Relaxed surfaces of NbVInC (P63mc)

Miller indices refer to the conventional cell with roughly a = 3.1 Å, c = 13.9 Å. A slab's termination, or an adsorbate's site, needn't be the most stable one. Unless it was free, the lattice is the bulk crystal's, which may come from another functional.

A (0001) slab (2 C, 2 In, 2 Nb and 2 V atoms), relaxed in PBEsol with the first 3 atoms held:
8
Lattice="3.0775 0 0 -1.5388 2.6652 0 0 0 26.3997" pbc="T T F"
In 0 1.777 12.062
V 1.539 0.888 14.338
C 0 0 15.322
V 0 1.777 7.424
C 0 0 8.34
Nb 1.539 0.888 9.622
Nb 0 1.777 16.568
In 1.539 0.888 19.045

A (0001) slab (2 C, 2 In, 2 Nb and 2 V atoms), relaxed in PBEsol with the first 3 atoms held:
8
Lattice="3.0775 0 0 -1.5388 2.6652 0 0 0 26.2344" pbc="T T F"
C 0 0 10.651
Nb 1.539 0.888 11.896
In 0 1.777 14.338
In 1.539 0.888 7.335
V 0 1.777 9.67
V 1.539 0.888 16.621
C 0 0 17.614
Nb 0 1.777 18.812

A (10-10) slab (8 C, 8 In, 8 Nb and 8 V atoms), relaxed in PBEsol with the first 16 atoms held:
32
Lattice="3.0775 0 0 0 13.8958 0 0 0 26.3292" pbc="T T F"
In 1.539 3.669 10.944
Nb 1.539 8.176 10.944
V 1.539 12.893 10.944
C 0 6.93 11.832
C 0 13.877 11.832
Nb 1.539 1.228 12.72
V 1.539 5.945 12.72
In 1.539 10.617 12.72
In 0 3.669 13.609
Nb 0 8.176 13.609
V 0 12.893 13.609
C 1.539 6.93 14.497
C 1.539 13.877 14.497
Nb 0 1.228 15.386
V 0 5.945 15.386
In 0 10.617 15.386
In 1.539 10.586 7.345
Nb 0 8.159 8.428
V 0 12.807 8.572
C 1.539 0.057 9.073
C 1.539 6.848 9.113
Nb 0 1.186 10.061
V 0 5.979 10.093
In 0 10.574 10.08
In 1.539 3.626 16.25
V 1.539 12.927 16.236
Nb 1.539 8.134 16.268
C 0 13.796 17.217
C 0 7.005 17.256
V 1.539 5.859 17.757
Nb 1.539 1.211 17.902
In 0 3.639 18.984

A (10-11) slab (8 C, 8 In, 8 Nb and 8 V atoms), relaxed in PBEsol with the first 13 atoms held:
32
Lattice="3.0775 0 0 1.5388 14.1491 0 0 0 26.0988" pbc="T T F"
C 3.078 5.801 11.058
V 1.539 11.825 11.309
V 1.539 4.667 11.745
In 3.078 2.265 12.189
C 3.078 12.625 12.367
In 1.539 9.255 12.625
Nb 3.078 6.69 13.038
Nb 1.539 13.681 13.474
C 1.539 5.299 13.675
V 3.078 11.323 13.926
V 3.078 4.165 14.362
In 1.539 1.763 14.806
C 1.539 12.123 14.984
In 1.539 10.234 7.328
Nb 3.078 7.663 7.951
C 1.539 6.255 8.371
V 3.078 12.173 8.933
V 3.078 5.215 9.162
In 1.539 2.755 9.426
C 1.539 13.183 9.65
In 3.078 9.713 10.034
Nb 1.539 7.196 10.437
Nb 1.539 0.001 10.788
In 3.078 8.688 15.487
Nb 1.539 6.136 15.646
Nb 3.078 13.224 16.096
C 3.078 4.851 16.403
V 1.539 10.873 16.484
V 1.539 3.647 16.711
C 3.078 11.544 17.61
In 3.078 1.392 17.66
Nb 1.539 12.663 18.482

A (10-12) slab (10 C, 10 In, 10 Nb and 10 V atoms), relaxed in PBEsol with the first 14 atoms held:
40
Lattice="3.0775 0 0 0 14.8831 0 0 0 27.1914" pbc="T T F"
V 0 2.369 11.537
In 1.539 14.809 11.552
Nb 1.539 11.893 12.336
V 0 9.492 12.367
Nb 1.539 4.133 13.166
In 0 6.731 13.211
C 0 2.652 13.549
C 1.539 10.093 13.549
V 1.539 1.414 14.026
In 0 13.854 14.04
Nb 0 10.938 14.825
V 1.539 8.538 14.855
Nb 0 3.179 15.654
In 1.539 5.776 15.699
In 0 8.411 7.932
V 0 11.136 7.858
Nb 1.539 5.891 8.318
C 0 4.441 8.524
C 1.539 12.123 8.537
In 0 0.872 8.919
V 1.539 3.301 9.138
V 1.539 10.415 9.834
Nb 0 12.839 9.837
In 1.539 7.716 10.649
Nb 0 5.088 10.7
C 1.539 3.596 11.094
C 0 11.046 11.063
C 1.539 1.712 16.031
C 0 9.156 16.031
V 0 0.462 16.499
In 1.539 12.836 16.531
V 0 7.61 17.307
Nb 1.539 10.003 17.331
Nb 1.539 2.178 18.123
In 0 4.775 18.353
C 1.539 8.084 18.522
C 0 0.773 18.634
V 1.539 14.413 18.714
In 0 12.01 19.26
Nb 0 8.992 19.584
